Relaxed crystal structures

Sr2BiGaO6 (P21/c), relaxed in r2SCAN:
{"group": "P2_1/n", "cell": {"a": 5.698, "b": 5.69, "c": 8.042, "beta": 89.85}, "sites": [["Ga", "2a", 0, 0, 0], ["Bi", "2d", 0, 0, 0.5], ["Sr", "4e", 0.9945, 0.5273, 0.249], ["O", "4e", 0.0657, 0.9883, 0.2432], ["O", "4e", 0.7245, 0.788, 0.0344], ["O", "4e", 0.7889, 0.2754, 0.0348]]}

Sr2BiGaO6 (R-3), relaxed in r2SCAN:
{"group": "R-3", "cell": {"a": 5.725, "c": 13.77}, "sites": [["Ga", "3a", 0, 0, 0], ["Bi", "3b", 0, 0, 0.5], ["Sr", "6c", 0, 0, 0.2485], ["O", "18f", 0.1024, 0.324, 0.0814]]}
